Relaxed structures: R-3m CsICl2(01-12) on R-3m Ba3Nb2O8(01-12)

3 cells of CsICl2(01-12) on 2 of Ba3Nb2O8(01-12), with [2-1-10] along [2-1-10]; the film is strained by −3.0% and −3.7% in the plane and +3.8% along its normal. The learned potential PET-MAD placed the film on the substrate, for up to three pairs of terminations. DFT then relaxed up to 6 Å on each side of the interface, with the rest of the substrate held and the rest of the film rigid, and the same atoms of each slab alone.

The interface (24 Ba, 30 Cl, 15 Cs, 15 I, 16 Nb and 64 O atoms), relaxed in r2SCAN+rVV10:
164
Lattice="6.0061 0 0 0 15.8323 0 0 0 53.76" pbc="T T F"
O 5.458 5.894 6.59
O 5.458 13.81 6.59
Ba 3.135 4.947 7.166
Ba 3.135 12.863 7.166
O 5.462 0.849 7.557
O 5.462 8.766 7.557
Nb 5.957 7.051 7.923
Nb 5.957 14.967 7.923
O 1.791 6.821 8.391
O 1.791 14.737 8.391
O 1.66 3.398 8.755
O 1.66 11.314 8.755
O 4.47 3.591 8.887
O 4.47 11.507 8.887
Ba 3.26 1.135 9.033
Ba 3.26 9.051 9.033
O 4.791 6.67 9.335
O 4.791 14.587 9.335
Nb 0.084 3.256 9.739
Nb 0.084 11.173 9.739
O 5.942 1.651 10.637
O 5.942 9.567 10.637
Ba 3.021 5.156 10.781
Ba 3.021 13.072 10.781
O 0.237 4.549 11.054
O 0.237 12.465 11.054
O 2.933 7.822 11.391
O 2.933 15.739 11.391
Ba 6.002 7.215 11.746
Ba 6.002 15.131 11.746
O 3.044 2.883 11.947
O 3.044 10.799 11.947
Nb 3.003 1.216 12.712
Nb 3.003 9.132 12.712
O 1.495 5.683 13.424
O 4.511 5.683 13.424
O 1.495 13.599 13.424
O 4.511 13.599 13.424
Ba 0 3.359 13.596
Ba 0 11.275 13.596
O 1.495 1.036 13.768
O 4.511 1.036 13.768
O 1.495 8.952 13.768
O 4.511 8.952 13.768
Nb 3.003 5.503 14.48
Nb 3.003 13.419 14.48
O 3.003 3.849 15.286
O 3.003 11.765 15.286
Ba 0 7.45 15.46
Ba 0 15.366 15.46
O 3.003 6.827 15.772
O 3.003 14.743 15.772
O 0 2.17 16.096
O 0 10.086 16.096
Ba 3.003 1.547 16.408
Ba 3.003 9.463 16.408
O 0 5.148 16.582
O 0 13.064 16.582
Nb 0 3.494 17.388
Nb 0 11.41 17.388
O 1.508 0.045 18.1
O 4.498 0.045 18.1
O 1.508 7.961 18.1
O 4.498 7.961 18.1
Ba 3.003 5.638 18.272
Ba 3.003 13.554 18.272
O 1.508 3.314 18.444
O 4.498 3.314 18.444
O 1.508 11.23 18.444
O 4.498 11.23 18.444
Nb 0 7.781 19.156
Nb 0 15.697 19.156
O 5.964 6.087 19.856
O 5.991 14.057 19.966
Ba 3.003 1.787 20.111
Ba 3.02 9.708 20.159
O 0.057 1.202 20.449
O 0.033 9.062 20.505
O 2.803 4.423 20.811
O 2.824 12.357 20.789
Ba 5.98 3.855 21.033
Ba 0.024 11.743 21.104
O 3.093 15.262 21.15
O 3.02 7.35 21.249
Nb 2.88 5.733 22.12
Nb 2.954 13.67 22.08
O 4.282 10.27 22.622
O 4.298 2.301 22.657
Ba 5.81 15.711 22.759
Ba 5.741 7.914 22.946
O 4.573 13.333 22.92
O 4.468 5.448 23.034
O 1.361 13.509 23.018
O 1.288 5.554 23.062
O 1.272 2.109 23.323
O 1.292 10.204 23.333
Nb 3.034 1.779 23.923
Nb 3.057 9.977 23.992
O 3.385 0.015 24.192
Ba 5.77 3.864 24.529
O 3.479 8.268 24.45
Ba 5.927 12.111 24.688
O 3.506 11.184 25.33
O 3.51 2.695 25.452
Cl 0.467 15.107 26.158
Cl 0.609 9.633 26.492
Cl 0.751 5.078 27.101
Cs 3.517 0.46 27.499
I 0.517 13.404 28.124
Cs 3.536 10.748 28.182
I 0.603 2.891 28.459
I 0.589 8.157 28.524
Cs 3.667 5.632 28.617
Cl 0.495 0.833 29.886
Cl 0.553 11.695 29.977
Cl 0.608 6.411 30.394
Cl 3.576 3.004 30.832
Cl 3.569 13.568 30.826
Cl 3.589 8.345 30.887
I 3.575 1.184 32.608
Cs 0.572 3.824 32.608
I 3.575 6.462 32.608
Cs 0.572 9.101 32.608
I 3.575 11.739 32.608
Cs 0.572 14.379 32.608
Cl 3.563 4.602 34.35
Cl 3.563 9.879 34.35
Cl 3.563 15.157 34.35
Cl 0.582 1.235 35.065
Cl 0.582 6.512 35.065
Cl 0.582 11.789 35.065
Cs 3.575 2.01 36.812
I 0.572 4.647 36.812
Cs 3.575 7.287 36.812
I 0.572 9.925 36.812
Cs 3.575 12.565 36.812
I 0.572 15.202 36.812
Cl 0.56 2.788 38.554
Cl 0.56 8.065 38.554
Cl 0.56 13.342 38.554
Cl 3.585 4.698 39.269
Cl 3.585 9.975 39.269
Cl 3.585 15.253 39.269
Cs 0.572 0.195 41.015
I 3.575 2.833 41.016
Cs 0.572 5.473 41.015
I 3.575 8.11 41.016
Cs 0.572 10.75 41.015
I 3.575 13.388 41.016
Cl 3.572 0.988 42.784
Cl 3.572 6.266 42.784
Cl 3.572 11.543 42.784
Cl 0.566 2.944 43.511
Cl 0.566 8.221 43.511
Cl 0.566 13.499 43.511
Cs 3.57 3.721 45.166
Cs 3.57 8.999 45.166
Cs 3.57 14.276 45.166
I 0.564 1.097 45.344
I 0.564 6.374 45.344
I 0.564 11.652 45.344
Cl 0.571 4.568 47.094
Cl 0.571 9.846 47.094
Cl 0.571 15.123 47.094

The strained slab of R-3m CsICl2(01-12) alone (30 Cl, 15 Cs and 15 I atoms), relaxed in r2SCAN+rVV10:
60
Lattice="6.0061 0 0 0 15.8323 0 0 0 33.6" pbc="T T F"
Cl 0.587 4.865 6.557
Cl 0.589 10.142 6.556
Cl 0.586 15.42 6.557
I 0.585 3.058 8.289
I 0.586 8.336 8.289
I 0.585 13.613 8.289
Cs 3.588 0.437 8.457
Cs 3.587 5.714 8.458
Cs 3.587 10.991 8.455
Cl 0.584 1.204 10.127
Cl 0.584 6.482 10.127
Cl 0.584 11.759 10.126
Cl 3.589 3.165 10.833
Cl 3.589 8.442 10.832
Cl 3.589 13.719 10.832
I 3.586 1.314 12.595
Cs 0.582 3.954 12.594
I 3.586 6.591 12.595
Cs 0.582 9.231 12.594
I 3.586 11.869 12.595
Cs 0.582 14.509 12.594
Cl 3.574 4.732 14.337
Cl 3.574 10.009 14.337
Cl 3.574 15.287 14.337
Cl 0.592 1.365 15.052
Cl 0.592 6.642 15.052
Cl 0.592 11.919 15.052
Cs 3.585 2.14 16.798
I 0.583 4.777 16.799
Cs 3.585 7.417 16.798
I 0.583 10.055 16.799
Cs 3.585 12.694 16.798
I 0.583 15.332 16.799
Cl 0.571 2.918 18.54
Cl 0.571 8.195 18.54
Cl 0.571 13.472 18.54
Cl 3.595 4.828 19.255
Cl 3.595 10.105 19.255
Cl 3.595 15.383 19.255
Cs 0.582 0.325 21.002
I 3.586 2.963 21.002
Cs 0.582 5.603 21.002
I 3.586 8.24 21.002
Cs 0.582 10.88 21.002
I 3.586 13.518 21.002
Cl 3.582 1.118 22.77
Cl 3.582 6.396 22.77
Cl 3.582 11.673 22.77
Cl 0.577 3.074 23.498
Cl 0.577 8.351 23.498
Cl 0.577 13.629 23.498
Cs 3.581 3.851 25.153
Cs 3.581 9.129 25.153
Cs 3.581 14.406 25.153
I 0.574 1.227 25.33
I 0.574 6.505 25.33
I 0.574 11.782 25.33
Cl 0.581 4.698 27.08
Cl 0.581 9.976 27.08
Cl 0.581 15.253 27.08
